Relaxed point defects in CuCoS2 (I-42d)

Each is one defect in a periodic cell, named by the atoms that it adds and removes. Nearby atoms may have rearranged, and its site needn't be the most stable one. Unless it was free, the lattice is the bulk crystal's, which may come from another functional.

One Cu vacancy (Co12Cu11S24, net moment 0.9 μB), relaxed in r2SCAN:
47
Lattice="2.5807 -7.7422 -5.1544 2.5807 7.7422 -5.1544 7.7422 -2.5807 5.1544" pbc="T T T"
Cu 5.131 -2.565 -7.761
S 6.449 -1.232 -6.472
S 3.86 1.238 -6.466
S 3.871 -3.932 -6.445
Cu 2.58 -2.591 -5.152
Cu 7.74 -2.566 -5.177
Co 5.155 0.002 -5.163
Co 5.155 -5.17 -5.141
S 3.953 -6.44 -3.872
S 6.408 -3.865 -3.882
S 11.529 -3.875 -3.865
S 3.917 -1.291 -3.865
S 9.091 -1.293 -3.873
S 6.406 1.284 -3.866
S 3.923 3.87 -3.867
Co 5.151 -7.718 -2.602
Cu 2.603 -5.185 -2.606
Cu 7.736 -5.158 -2.579
Co 5.168 -2.58 -2.58
Co 10.322 -2.607 -2.593
Cu 7.755 -0.002 -2.573
Co 5.163 2.576 -2.58
Cu 2.556 -0.026 -2.549
S 9.023 -8.949 -1.286
S 6.446 -6.503 -1.288
S 3.879 -3.83 -1.29
S 9.028 -3.824 -1.283
S 1.299 -1.381 -1.287
S 6.456 -1.34 -1.283
S 3.864 1.343 -1.292
S 9.033 1.35 -1.277
S 6.459 3.813 -1.29
Co 7.748 -7.751 -0.022
Cu 5.174 -5.152 0.015
Co 2.571 -2.585 -0.021
Co 7.743 -2.58 0.014
Cu 5.15 -0.003 -0.003
Cu 10.319 -0.017 0.005
Co 7.75 2.592 0.022
S 8.971 -6.462 1.287
S 6.51 -3.875 1.32
S 3.806 -1.298 1.286
S 8.974 -1.284 1.317
S 6.496 1.289 1.284
Co 7.766 -5.162 2.6
Cu 5.178 -2.552 2.604
Co 7.713 -0.003 2.596
